Relaxed surfaces of InNbW3Se8 (P63/mmc)

Miller indices refer to the conventional cell with roughly a = 6.7 Å, c = 16.6 Å. A slab's termination, or an adsorbate's site, needn't be the most stable one. Unless it was free, the lattice is the bulk crystal's, which may come from another functional.

A (0001) slab (4 In, 4 Nb, 32 Se and 12 W atoms), relaxed in r2SCAN:
52
Lattice="6.7321 0 0 0 11.6603 0 0 0 31.5059" pbc="T T F"
In 0 0.013 7.77
Se 0 2.023 9.91
Se 3.366 1.964 9.911
Se 1.666 4.855 9.92
Se 5.067 4.855 9.92
Se 0 7.752 9.93
Se 3.366 7.78 9.918
Se 1.738 10.65 9.908
Se 4.994 10.65 9.908
Nb 0 0.003 11.551
W 3.366 0.04 11.564
W 1.707 2.916 11.572
W 5.025 2.916 11.572
W 0 5.829 11.58
Nb 3.366 5.829 11.593
W 1.672 8.725 11.573
W 5.06 8.725 11.573
Se 3.366 1.946 13.228
Se 0 1.976 13.215
Se 1.646 4.831 13.247
Se 5.086 4.831 13.247
Se 0 7.771 13.226
Se 3.366 7.821 13.245
Se 1.714 10.678 13.213
Se 5.018 10.678 13.213
In 3.366 5.826 15.749
In 0 0.004 15.757
Se 1.72 0.999 18.259
Se 5.012 0.999 18.259
Se 0 3.884 18.278
Se 3.366 3.854 18.291
Se 1.652 6.813 18.293
Se 5.08 6.813 18.293
Se 0 9.67 18.261
Se 3.366 9.72 18.28
Nb 0 0.001 19.913
W 3.366 0.001 19.926
W 1.659 2.914 19.934
W 5.073 2.914 19.934
W 0 5.79 19.941
W 1.694 8.765 19.933
W 5.038 8.765 19.933
Nb 3.366 5.827 19.955
Se 1.7 0.975 21.586
Se 5.032 0.975 21.586
Se 3.366 3.807 21.596
Se 0 3.866 21.595
Se 1.628 6.84 21.598
Se 5.104 6.84 21.598
Se 0 9.711 21.588
Se 3.366 9.738 21.576
In 3.366 5.817 23.736

A (10-11) slab (8 In, 8 Nb, 64 Se and 24 W atoms), relaxed in r2SCAN with the first 42 atoms held:
104
Lattice="13.4642 0 0 3.366 17.7129 0 0 0 25.7906" pbc="T T F"
Se 3.366 2.942 11.29
Se 10.098 2.942 11.29
Se 6.732 2.951 11.251
Se 13.464 2.951 11.251
W 1.666 1.073 11.615
W 5.066 1.073 11.615
W 8.398 1.073 11.615
W 11.798 1.073 11.615
Nb 3.366 9.926 11.624
W 6.732 9.933 11.606
Nb 10.098 9.926 11.624
W 13.464 9.933 11.606
Se 1.649 8.035 12.015
Se 5.083 8.035 12.015
Se 8.381 8.035 12.015
Se 11.816 8.035 12.015
Se 5.083 16.585 12.895
Se 8.381 16.585 12.895
Se 11.816 16.585 12.895
Se 15.113 16.585 12.895
In 3.366 13.875 13.001
In 10.098 13.875 13.001
Se 5.083 11.165 13.106
Se 8.381 11.165 13.106
Se 11.816 11.165 13.106
Se 15.113 11.165 13.106
Se 1.717 2.002 13.986
Se 5.015 2.002 13.986
Se 8.449 2.002 13.986
Se 11.747 2.002 13.986
W 3.366 0.104 14.395
Nb 6.732 0.111 14.377
W 10.098 0.104 14.395
Nb 13.464 0.111 14.377
W 5.032 8.964 14.386
W 8.432 8.964 14.386
W 11.765 8.964 14.386
W 15.164 8.964 14.386
Se 6.732 7.095 14.712
Se 13.464 7.095 14.712
Se 3.366 7.086 14.75
Se 10.098 7.086 14.75
Se 5.052 11.661 6.941
Se 8.398 11.679 6.941
Se 11.737 11.724 6.972
Se 15.197 11.707 6.97
Se 8.434 2.043 7.329
Se 5.085 0.784 7.372
Se 1.512 0.862 7.374
Se 11.875 3.065 7.489
In 6.608 16.268 7.523
In 13.488 13.888 7.784
Se 5.174 3.83 8.384
Se 1.615 3.863 8.351
Nb 3.341 2.015 8.868
W 6.708 1.923 8.987
W 13.364 1.944 9.04
Se 10.098 9.165 9.046
W 5.255 10.875 9.044
W 8.187 10.885 9.04
Nb 10.324 1.937 9.064
Se 3.361 9.128 9.095
W 14.935 10.85 9.088
W 12.011 10.86 9.083
Se 6.725 8.88 9.206
Se 13.468 8.853 9.228
In 3.329 5.6 9.832
In 10.089 6.403 10.094
Se 13.489 17.437 10.139
Se 3.367 12.171 10.209
Se 10.094 12.166 10.207
Se 3.347 17.467 10.188
Se 6.723 17.523 10.218
Se 10.101 17.48 10.177
Se 6.727 12.302 10.449
Se 13.465 12.359 10.437
Se 6.74 15.448 15.548
Se 3.238 15.507 15.717
Se 10.224 15.505 15.704
Se 3.378 10.3 15.828
Se 6.722 10.314 15.827
Se 10.116 10.298 15.83
Se 13.449 10.31 15.833
In 13.467 3.667 15.908
In 5.185 4.77 16.147
W 12.097 16.927 16.616
W 14.786 16.907 16.612
Se 10.091 1.277 16.705
Se 3.378 1.013 16.846
Se 6.8 0.852 16.932
W 3.172 8.17 16.937
W 9.948 8.154 16.929
Se 13.385 0.805 16.966
Nb 13.651 8.138 16.952
Nb 6.967 8.157 16.959
W 5.193 16.78 16.964
W 8.304 16.786 16.964
Se 13.44 15.355 17.929
Se 11.721 6.832 17.997
Se 4.989 6.89 18.094
Se 1.769 8.481 18.866
Se 8.533 8.481 18.865
Se 4.968 15.954 19.045
Se 8.554 15.963 19.045

A (0001) slab (2 In, 2 Nb, 16 Se and 6 W atoms), relaxed in r2SCAN with the first 9 atoms held:
26
Lattice="6.7321 0 0 -3.366 5.8302 0 0 0 28.9818" pbc="T T F"
Nb 0 0 11.571
W 3.366 0.019 11.571
W 1.7 2.905 11.571
W 5.032 2.905 11.571
Se 3.366 1.943 13.225
Se 0 1.983 13.229
Se -1.649 4.839 13.229
Se 1.649 4.839 13.229
In 0 0 15.753
In 0 0 7.773
Se 3.366 1.943 9.917
Se 0 1.997 9.909
Se -1.637 4.832 9.909
Se 1.637 4.832 9.909
Se 1.728 0.998 17.976
Se 5.004 0.998 17.976
Se 3.366 3.835 17.976
Se 0 3.887 17.98
Nb 0 0 19.627
W -1.669 2.923 19.634
W 1.669 2.923 19.634
W 0 5.814 19.634
Se 1.706 0.985 21.291
Se 5.026 0.985 21.291
Se 0 3.887 21.283
Se 3.366 3.861 21.291

A (11-22) slab (8 In, 8 Nb, 64 Se and 24 W atoms), relaxed in r2SCAN with the first 40 atoms held:
104
Lattice="11.6603 0 0 0 18.0299 0 0 0 27.2704" pbc="T T F"
Se 0.992 0.469 11.423
Se 4.839 9.484 11.423
Se 6.822 0.444 11.487
Se 10.669 9.458 11.487
W 2.925 1.988 12.089
W 8.755 2 12.058
In 5.83 6.501 12.074
W 2.905 11.003 12.089
W 8.736 11.015 12.058
In 0 15.516 12.074
Se 0.992 3.544 12.661
Se 6.822 3.518 12.725
Se 10.669 12.533 12.725
Se 4.839 12.559 12.661
Se 1.943 8.846 13.018
Se 7.813 8.843 13.016
Se 3.887 17.861 13.018
Se 9.677 17.858 13.016
Nb 0 1.365 13.635
W 5.811 1.365 13.635
W 0.019 10.38 13.635
Nb 5.83 10.38 13.635
Se 3.887 2.899 14.253
Se 9.677 2.903 14.254
Se 1.943 11.914 14.253
Se 7.813 11.918 14.254
Se 10.669 8.227 14.546
Se 6.822 17.242 14.546
Se 4.839 8.202 14.61
Se 0.992 17.217 14.61
W 2.925 0.743 15.181
W 8.755 0.731 15.212
In 0 5.244 15.197
W 8.736 9.746 15.212
W 2.905 9.758 15.181
In 5.83 14.259 15.197
Se 0.992 2.262 15.847
Se 6.822 2.287 15.783
Se 4.839 11.277 15.847
Se 10.669 11.302 15.783
Se 3.386 4.134 6.622
Se 9.297 4.125 6.761
Se 7.695 13.086 7.217
Se 1.989 12.964 7.272
Nb 11.449 3.65 7.89
W 5.342 3.652 7.888
Se 6.83 1.714 8.203
Se 5.002 10.887 8.243
Se 10.606 10.932 8.177
Se 1.075 1.604 8.27
In 11.303 8.308 8.792
In 7.221 15.476 8.839
W 3.228 3.194 9.024
W 8.93 3.216 9.017
W 3.226 12.255 9.01
W 8.696 12.263 9.114
Se 6.835 4.882 9.43
Se 1.082 4.874 9.573
Se 10.576 13.91 9.576
Se 4.87 13.946 9.7
Se 1.967 10.173 9.821
Se 3.904 0.995 9.909
Se 9.71 1.045 9.88
Se 7.768 10.087 9.894
W 11.634 2.617 10.519
Nb 11.585 11.681 10.489
Nb 5.844 2.6 10.558
W 5.883 11.654 10.555
Se 9.714 4.197 11.138
Se 1.963 13.176 11.08
Se 3.876 4.195 11.177
Se 7.745 13.223 11.214
Se 7.776 7.548 16.132
Se 1.954 7.551 16.094
Se 9.745 16.552 16.056
Se 3.867 16.6 16.19
W 11.607 0.092 16.716
Nb 11.647 9.146 16.713
Nb 5.905 0.065 16.781
W 5.856 9.129 16.751
Se 3.863 1.573 17.45
Se 9.723 1.659 17.377
Se 7.78 10.701 17.391
Se 1.927 10.751 17.361
Se 0.96 15.83 17.57
Se 4.748 6.872 17.698
Se 6.915 15.866 17.694
Se 10.656 6.864 17.84
W 2.602 8.552 18.247
W 8.794 17.513 18.156
W 8.561 8.53 18.253
W 2.604 17.521 18.26
In 10.27 14.3 18.431
In 6.188 3.438 18.478
Se 0.828 0.859 19.027
Se 4.755 10.142 19.001
Se 6.884 0.814 19.094
Se 10.661 10.032 19.067
W 0.488 8.093 19.382
Nb 6.041 8.096 19.381
Se 3.841 16.811 19.998
Se 9.796 16.69 20.054
Se 8.194 7.621 20.51
Se 2.445 7.611 20.648

A (10-13) slab (6 In, 6 Nb, 48 Se and 18 W atoms), relaxed in r2SCAN with the first 29 atoms held:
78
Lattice="6.7321 0 0 3.366 24.2007 0 0 0 26.4146" pbc="T T F"
Se 3.366 22.615 10.936
Se 6.732 22.589 10.966
In 3.366 1.566 11.419
Se 3.366 4.744 11.873
Se 6.732 4.718 11.903
Se 1.717 9.099 12.295
Se 5.015 9.099 12.295
W 1.666 6.556 12.433
W 5.066 6.556 12.433
W 6.732 18.65 12.44
Nb 3.366 18.663 12.427
Se 3.366 16.085 12.6
Se 6.732 16.116 12.575
Se 5.083 20.525 12.939
Se 8.381 20.525 12.939
In 6.732 11.56 13.434
Se 1.649 2.594 13.929
Se 5.083 2.594 13.929
Se 3.366 7.035 14.269
Se 6.732 7.004 14.293
Nb 3.366 4.456 14.441
W 6.732 4.47 14.428
W 5.066 16.564 14.435
W 8.398 16.564 14.435
Se 5.015 14.021 14.573
Se 8.449 14.021 14.573
Se 3.366 18.376 14.995
Se 6.732 18.402 14.965
In 3.366 21.553 15.449
Se 8.525 23.249 6.65
Se 5.067 12.571 7.238
Se 8.397 12.57 7.238
In 6.734 6.337 7.53
Se 3.366 8.943 7.77
Se 6.732 9.289 7.768
Se 1.635 0.11 8.188
Se 3.387 20.223 8.51
Se 6.718 20.207 8.494
W 3.208 22.637 8.514
Nb 6.941 22.657 8.494
W 1.911 10.763 8.636
W 4.821 10.763 8.636
In 3.366 14.158 9.103
Se 1.727 6.86 9.894
Se 5.005 6.86 9.894
Se 6.732 11.361 10.248
Nb 6.732 8.727 10.412
W 3.366 8.761 10.372
W 5.043 20.741 10.392
W 8.424 20.729 10.387
Se 3.366 11.427 10.548
Se 5.076 18.196 10.556
Se 8.388 18.189 10.555
Se 3.331 0.493 15.849
Se 6.77 0.498 15.832
Se 1.655 4.922 16.319
Se 5.078 4.897 16.32
W 5.047 2.344 16.444
Se 3.366 11.718 16.387
Nb 6.732 14.431 16.443
W 1.689 2.378 16.457
W 3.366 14.403 16.475
Se 6.732 11.789 16.659
Se 5.031 16.286 16.971
Se 8.433 16.286 16.971
In 3.367 9.168 18.048
Nb 0.209 0.404 18.306
W 3.211 0.422 18.276
Se 3.391 2.835 18.338
W 1.895 12.453 18.268
W 4.837 12.453 18.268
Se 6.717 2.854 18.358
Se 8.366 22.949 18.566
Se 6.732 13.977 19.069
Se 3.366 14.283 19.075
Se 1.649 10.71 19.763
Se 5.082 10.712 19.764
Se 5.166 23.997 20.133

A (10-12) slab (6 In, 6 Nb, 48 Se and 18 W atoms), relaxed in r2SCAN:
78
Lattice="6.7321 0 0 0 20.3892 0 0 0 29.128" pbc="T T F"
Se 1.719 5.28 7.097
Se 5.013 5.28 7.097
Nb 0 3.666 8.021
W 3.366 3.745 8.078
Se 0 1.201 8.2
Se 3.366 1.307 8.233
Se 1.655 13.543 8.265
Se 5.077 13.543 8.265
In 0 7.101 9.219
Se 3.366 10.118 9.528
Se 0 10.439 9.475
In 3.366 15.395 9.731
W 1.658 1.969 10.034
W 5.074 1.969 10.034
W 1.903 12.064 10.015
W 4.829 12.064 10.015
Se 0 3.937 10.447
Se 3.366 3.888 10.447
Se 1.659 19.841 10.502
Se 5.073 19.841 10.502
Se 0 12.98 11.479
Se 3.366 13.097 11.756
Se 1.705 8.503 11.946
Se 5.027 8.503 11.946
W 3.366 10.443 12.117
Nb 0 10.422 12.154
W 0 0.12 12.32
Nb 3.366 0.149 12.317
Se 1.627 2.039 12.569
Se 5.105 2.039 12.569
Se 0 18.045 12.864
Se 3.366 18.029 12.88
Se 1.712 11.133 13.945
Se 5.02 11.133 13.945
Se 3.366 6.772 14.22
Se 0 6.768 14.267
W 1.673 8.654 14.497
W 5.06 8.654 14.497
In 3.366 3.526 14.564
In 0 13.721 14.564
W 1.673 18.787 14.631
W 5.06 18.787 14.631
Se 0 0.285 14.861
Se 3.366 0.281 14.908
Se 1.712 16.309 15.183
Se 5.02 16.309 15.183
Se 3.366 9.413 16.248
Se 0 9.397 16.264
Se 1.627 5.013 16.559
Se 5.105 5.013 16.559
W 0 6.933 16.808
Nb 3.366 6.903 16.811
Nb 0 17.02 16.974
W 3.366 16.999 17.011
Se 1.705 18.938 17.182
Se 5.027 18.938 17.182
Se 3.366 14.345 17.372
Se 0 14.461 17.649
Se 1.659 7.601 18.626
Se 5.073 7.601 18.626
Se 0 3.115 18.681
Se 3.366 3.164 18.681
W 1.658 5.084 19.094
W 5.074 5.084 19.094
W 1.903 15.377 19.113
W 4.829 15.377 19.113
In 3.366 12.047 19.397
Se 3.366 17.324 19.6
Se 0 17.003 19.653
In 0 20.341 19.909
Se 3.366 5.745 20.895
Se 0 5.852 20.928
Se 1.655 13.899 20.863
Se 5.077 13.899 20.863
W 3.366 3.307 21.05
Nb 0 3.387 21.107
Se 1.719 1.773 22.031
Se 5.013 1.773 22.031

A (20-23) slab (8 In, 8 Nb, 64 Se and 24 W atoms), relaxed in r2SCAN with the first 37 atoms held:
104
Lattice="6.7321 0 0 3.366 37.7484 0 0 0 25.1325" pbc="T T F"
Se 3.366 33.664 10.627
Se 6.732 33.685 10.594
W 1.7 7.06 10.938
W 5.032 7.06 10.938
W 3.366 25.948 10.912
Nb 6.732 25.939 10.929
Se 3.366 5.149 11.024
Se 6.732 5.164 10.987
Se 5.015 24.011 11.04
Se 8.449 24.011 11.04
In 6.732 2.008 11.575
Se 1.649 17.754 12.11
Se 5.083 17.754 12.11
Se 6.732 36.616 12.126
Nb 3.366 15.826 12.221
W 6.732 15.817 12.238
W 5.066 34.705 12.212
W 8.398 34.705 12.212
Se 3.366 36.601 12.163
Se 6.732 8.101 12.523
Se 3.366 8.08 12.557
Se 5.015 26.948 12.576
Se 8.449 26.948 12.576
In 6.732 29.644 12.867
Se 3.366 13.439 13.21
Se 6.732 13.461 13.177
Se 5.015 32.341 13.158
Se 8.449 32.341 13.158
W 3.366 5.723 13.496
Nb 6.732 5.714 13.513
W 5.066 24.584 13.521
W 8.398 24.584 13.521
Se 1.717 3.786 13.623
Se 5.015 3.786 13.623
Se 3.366 22.688 13.571
Se 6.732 22.673 13.608
In 3.366 19.532 14.158
Se 5.296 9.312 6.749
In 7.13 18.854 6.766
Se 3.366 28.076 6.8
In 3.363 32.986 7.716
Se 5.091 35.271 7.916
Se 8.375 35.278 7.915
Se 3.362 16.319 7.972
Se 6.734 16.325 7.959
Se 6.731 25.531 8.222
Se 1.656 6.613 8.335
Se 5.05 6.245 8.523
Nb 3.671 8.348 8.519
Se 3.364 25.08 8.505
W 6.462 8.294 8.607
W 4.755 27.142 8.597
W 8.706 27.143 8.594
Se 3.361 19.155 9.516
Se 6.738 19.172 9.542
Se 1.714 0.287 9.564
Se 5.021 0.288 9.565
W 1.719 17.254 9.629
W 5.033 17.275 9.608
Nb 3.368 36.1 9.647
Se 6.731 28.371 9.707
W 6.732 36.082 9.703
Se 1.652 9.468 9.848
Se 3.364 28.425 10.22
Se 5.058 9.519 10.261
In 3.356 12.533 10.287
Se 1.643 14.876 10.534
Se 5.084 14.896 10.522
In 4.996 11.054 14.034
Se 6.797 16.651 14.625
W 1.515 14.613 14.705
Se 5.044 35.332 14.7
Se 8.42 35.329 14.7
W 5.301 14.694 14.824
Nb 6.727 33.317 14.808
W 3.372 33.407 14.82
Se 3.359 16.368 14.95
Se 1.704 6.775 15.146
Se 5.028 6.785 15.145
Se 3.364 25.634 15.136
Se 6.741 25.615 15.145
Se 6.718 30.675 15.741
W 1.805 4.443 16.04
W 4.921 4.451 16.036
Se 1.82 12.412 16.029
Nb 3.477 23.266 16.046
W 6.653 23.282 16.026
Se 5.096 21.27 16.088
Se 3.366 2.49 16.205
Se 5.093 12.703 16.48
W 4.715 31.981 16.612
W 8.728 31.99 16.603
W 3.239 14.445 16.674
Se 3.348 29.981 16.943
In 6.735 36.346 16.964
Nb 7.228 14.162 17.202
Se 5.348 15.784 17.392
Se 3.36 33.917 17.378
Se 8.341 22.407 17.494
Se 6.723 33.325 17.537
Se 6.727 3.85 17.568
Se 3.364 5.462 17.687
Se 5.129 24.238 17.709
Se 2.144 15.236 18.735

A (20-23) slab (8 In, 8 Nb, 64 Se and 24 W atoms), relaxed in r2SCAN with the first 37 atoms held:
104
Lattice="6.7321 0 0 3.366 37.7484 0 0 0 25.1325" pbc="T T F"
Se 3.366 33.664 10.627
Se 6.732 33.685 10.594
W 1.7 7.06 10.938
W 5.032 7.06 10.938
W 3.366 25.948 10.912
Nb 6.732 25.939 10.929
Se 3.366 5.149 11.024
Se 6.732 5.164 10.987
Se 5.015 24.011 11.04
Se 8.449 24.011 11.04
In 6.732 2.008 11.575
Se 1.649 17.754 12.11
Se 5.083 17.754 12.11
Se 6.732 36.616 12.126
Nb 3.366 15.826 12.221
W 6.732 15.817 12.238
W 5.066 34.705 12.212
W 8.398 34.705 12.212
Se 3.366 36.601 12.163
Se 6.732 8.101 12.523
Se 3.366 8.08 12.557
Se 5.015 26.948 12.576
Se 8.449 26.948 12.576
In 6.732 29.644 12.867
Se 3.366 13.439 13.21
Se 6.732 13.461 13.177
Se 5.015 32.341 13.158
Se 8.449 32.341 13.158
W 3.366 5.723 13.496
Nb 6.732 5.714 13.513
W 5.066 24.584 13.521
W 8.398 24.584 13.521
Se 1.717 3.786 13.623
Se 5.015 3.786 13.623
Se 3.366 22.688 13.571
Se 6.732 22.673 13.608
In 3.366 19.532 14.158
In 6.82 18.846 6.743
Se 5.299 9.314 6.751
Se 3.367 28.087 6.784
In 3.363 32.983 7.719
Se 5.09 35.267 7.915
Se 8.375 35.273 7.914
Se 3.367 16.305 7.978
Se 6.734 16.308 7.963
Se 6.732 25.524 8.237
Se 1.658 6.61 8.338
Se 5.049 6.247 8.524
Nb 3.667 8.349 8.513
Se 3.363 25.088 8.516
W 6.465 8.293 8.609
W 4.756 27.147 8.585
W 8.705 27.15 8.579
Se 3.367 19.145 9.514
Se 6.736 19.164 9.539
Se 1.715 0.284 9.561
Se 5.02 0.286 9.563
W 1.712 17.254 9.622
W 5.029 17.259 9.615
Nb 3.367 36.1 9.646
Se 6.732 28.367 9.711
W 6.732 36.082 9.701
Se 1.655 9.467 9.849
Se 3.364 28.41 10.22
Se 5.056 9.516 10.259
In 3.341 12.506 10.273
Se 1.643 14.876 10.535
Se 5.082 14.882 10.53
In 4.998 11.024 14.007
Se 6.799 16.65 14.626
W 1.517 14.609 14.704
Se 5.041 35.333 14.698
Se 8.423 35.334 14.698
W 5.302 14.691 14.825
Nb 6.732 33.328 14.806
W 3.366 33.402 14.825
Se 3.361 16.367 14.951
Se 1.703 6.772 15.15
Se 5.029 6.78 15.149
Se 3.363 25.629 15.139
Se 6.74 25.606 15.152
Se 6.732 30.687 15.731
W 1.8 4.44 16.04
W 4.923 4.446 16.037
Se 1.815 12.406 16.025
Nb 3.47 23.26 16.048
W 6.653 23.269 16.027
Se 5.091 21.258 16.084
Se 3.364 2.487 16.202
Se 5.09 12.693 16.467
W 4.728 31.999 16.612
W 8.737 31.999 16.611
W 3.237 14.438 16.67
In 6.732 36.367 16.948
Se 3.366 30.004 16.999
Nb 7.223 14.151 17.203
Se 5.346 15.775 17.393
Se 3.366 33.929 17.379
Se 8.34 22.387 17.495
Se 6.732 33.341 17.535
Se 6.726 3.84 17.568
Se 3.362 5.454 17.687
Se 5.123 24.215 17.714
Se 2.146 15.223 18.733

A (21-32) slab (10 In, 10 Nb, 80 Se and 30 W atoms), relaxed in r2SCAN with the first 50 atoms held:
130
Lattice="17.8114 0 0 -5.089 17.2968 0 0 0 25.4643" pbc="T T F"
Se 6.361 8.473 10.809
Se 15.241 8.461 10.837
W 7.004 1.512 10.893
W 15.884 1.518 10.872
Se 5.115 3.221 10.913
Se 13.995 3.209 10.941
In 10.178 5.841 10.875
W 4.472 10.164 10.879
W 13.352 10.17 10.858
In -1.272 14.489 10.875
Se -3.22 17.026 11.156
Se 5.738 17.014 11.2
Se -2.57 11.667 11.682
Se 6.361 11.671 11.652
Se 3.168 8.198 11.837
Nb 3.817 1.236 11.941
W 12.735 1.24 11.927
Se 12.125 8.186 11.881
Nb 10.178 9.885 11.941
Se 1.869 2.934 12.001
Se 10.827 2.923 12.044
W 1.26 9.881 11.955
Se 2.544 16.747 12.23
Se 11.476 16.751 12.2
Se 3.168 11.403 12.682
Se 12.125 11.392 12.725
Se 0 7.911 12.94
W 0.642 0.951 13.024
W 9.523 0.956 13.003
Se 16.565 2.659 13.044
In 3.817 5.28 13.006
Se 8.88 7.9 12.968
W -1.889 9.603 13.01
W 6.991 9.608 12.989
In 10.178 13.928 13.006
Se 7.633 2.648 13.072
Se -0.623 16.453 13.33
Se 8.231 16.464 13.287
Se 0 11.109 13.783
Se 8.88 11.105 13.813
Se 5.764 7.625 14.012
Se 14.618 7.636 13.968
W 6.374 0.678 14.058
Nb 15.267 0.675 14.072
Se 13.32 2.373 14.131
Nb 3.817 9.323 14.072
W 12.71 9.319 14.086
Se 4.466 2.361 14.175
Se 5.115 16.189 14.331
Se -3.817 16.185 14.361
Se 5.258 2.586 6.428
Se 14.201 2.629 6.618
Se 2.688 11.472 6.635
Se -2.068 9.738 7.415
Se 11.855 12.302 7.412
Se 6.943 9.524 7.595
Se 11.556 0.59 7.923
Se 2.629 0.535 8.04
W 6.954 2.238 8.018
Nb 4.88 11.072 8.001
Nb 16.16 2.242 8.069
In -1.557 7.052 8.292
W 13.733 11.041 8.314
Se 6.891 12.646 8.443
In 5.444 15.23 8.628
Se 11.555 3.708 8.736
Se 12.765 8.766 8.738
Se -2.471 12.772 8.702
Se 2.652 3.677 8.827
Se 3.892 8.858 8.768
Se 17.192 0.206 8.95
Se 8.173 0.296 8.879
W 4.66 1.961 8.875
W 13.555 1.982 8.891
W 2.29 10.746 8.892
W 11.225 10.664 9.11
Se 9.526 8.846 9.535
Se 0.676 8.849 9.592
Se 8.154 3.563 9.717
W 1.345 1.795 9.765
Nb 10.224 1.81 9.768
Se -0.607 3.588 9.836
Nb -1.384 10.482 9.791
W 7.532 10.455 9.793
Se 3.836 12.423 9.844
Se 0.083 17.19 10.111
Se 8.926 17.212 10.136
Se 9.575 12.006 10.413
Se 0.665 11.967 10.459
Se -3.204 10.94 14.773
Se 5.717 10.939 14.807
W 12.049 0.511 15.024
W 2.897 0.57 15.012
Se 11.333 7.306 15.05
Se 2.033 15.651 15.132
Se 1.04 2.291 15.247
W 9.418 9.044 15.171
W 0.61 9.09 15.171
Se 10.011 2.07 15.301
Se 2.575 7.3 15.322
Se 10.995 15.756 15.389
In 15.177 5.007 15.723
W 0.063 0.141 16.079
Se 8.138 7.066 16.121
Nb -2.535 8.907 16.095
W 6.137 8.867 16.086
Se 11.441 10.293 16.105
Se 2.603 10.602 16.055
W -0.186 16.598 16.054
Se -0.673 7.096 16.237
Nb 3.653 17.287 16.159
W 8.78 16.603 16.325
Se 6.612 1.321 16.509
Se 15.669 1.361 16.568
Se -0.802 14.353 16.554
W 12.898 8.213 16.902
Se 8.105 14.427 16.877
W 3.861 8.665 16.953
Se 8.189 10.223 16.966
Se -0.501 10.298 16.99
In 5.283 13.803 17.082
In -3.515 13.912 17.071
In 10.196 5.358 17.242
Se 3.491 0.724 17.374
Se 12.434 0.865 17.442
Se 13.114 6.059 17.836
Se -4.491 16.559 18.139
Se 4.262 16.251 18.193
Se 14.027 9.79 18.255
Se 5.536 8.289 18.554

A (11-23) slab (8 In, 8 Nb, 64 Se and 24 W atoms), relaxed in r2SCAN with the first 39 atoms held:
104
Lattice="11.6603 0 0 5.8302 19.5379 0 0 0 25.7658" pbc="T T F"
Se 12.652 13.888 10.841
Se 1.943 4.104 10.872
Se 7.813 4.101 10.87
Se 6.822 13.852 10.899
In 11.66 10.839 11.006
Se 4.839 7.826 11.113
Se 9.717 17.574 11.14
Se 15.507 17.577 11.142
Se 10.669 7.791 11.172
Nb 5.83 5.52 11.727
W 11.68 5.52 11.727
W 8.755 15.297 11.712
W 14.585 15.28 11.741
Se 4.839 3.213 12.34
Se 10.669 3.249 12.281
Se 3.887 13.003 12.313
Se 9.677 13 12.311
In 11.66 0.2 12.447
Se 7.813 6.939 12.583
Se 13.604 6.935 12.581
Se 6.822 16.69 12.613
Se 12.652 16.725 12.554
W 8.736 4.641 13.182
W 2.905 4.659 13.153
W 5.811 14.419 13.167
Nb 11.66 14.419 13.167
Se 6.822 12.148 13.722
Se 1.983 2.361 13.752
Se 7.774 2.365 13.754
Se 12.652 12.112 13.781
In 5.83 9.099 13.888
Se 10.669 6.087 13.995
Se 9.677 15.838 14.024
Se 15.547 15.834 14.022
Se 4.839 6.051 14.053
W 5.849 3.78 14.608
Nb 11.66 3.78 14.608
W 8.755 13.54 14.622
W 14.585 13.558 14.594
Se 10.946 8.574 6.628
Se 5.314 8.52 6.659
Se 9.178 18.273 6.74
Se 15.059 18.294 6.663
W 3.384 7.821 7.85
Se 6.839 15.628 7.774
W 5.331 17.59 7.842
Nb 11.277 17.589 7.803
Se 1.969 5.834 7.88
Se 7.73 5.792 7.92
W 9.064 7.828 7.859
Se 12.681 15.537 7.895
In 5.962 12.808 8.253
Nb 11.386 7.231 8.829
W 5.536 7.192 8.863
W 14.867 16.948 8.858
W 8.972 16.966 8.88
Se 4.791 4.909 9.35
Se 10.679 4.893 9.404
Se 15.517 14.641 9.413
Se 9.724 14.682 9.401
Se 13.645 8.749 9.635
Se 6.812 18.555 9.569
In 5.832 2.069 9.748
Se 7.717 8.728 9.681
Se 12.701 18.484 9.663
W 2.908 6.349 10.322
W 8.75 6.359 10.298
Nb 5.833 16.126 10.305
W 11.642 16.129 10.292
Se 9.745 11.229 15.15
Se 4.845 1.511 15.248
Se 3.871 11.256 15.225
Se 10.644 1.46 15.345
Se 1.948 5.231 15.443
Se 7.767 5.217 15.44
Se 6.829 14.979 15.432
Se 12.642 14.948 15.494
W 8.652 2.933 16.032
W 2.925 2.955 16.004
W 11.643 12.659 16.016
Nb 5.885 12.649 16.064
Se 1.967 0.563 16.468
Se 12.671 10.28 16.477
Se 7.781 0.566 16.55
Se 6.877 10.303 16.651
Se 4.843 4.316 16.901
Se 9.741 14.095 16.904
Se 15.526 14.063 16.943
Se 10.628 4.24 17.008
In 10.478 8.598 17.288
W 8.715 11.854 17.349
W 11.996 2.148 17.444
W 14.324 11.874 17.415
Nb 6.079 2.066 17.515
In 6.167 15.845 18.214
Se 2.062 3.496 18.36
Se 7.765 3.637 18.353
Se 12.525 13.066 18.404
Se 6.874 13.115 18.467
Se 3.978 10.937 18.983
Se 9.75 10.773 19.093
In 8.273 19.262 19.122
Se 11.193 1.01 19.251
Se 4.971 1.077 19.368
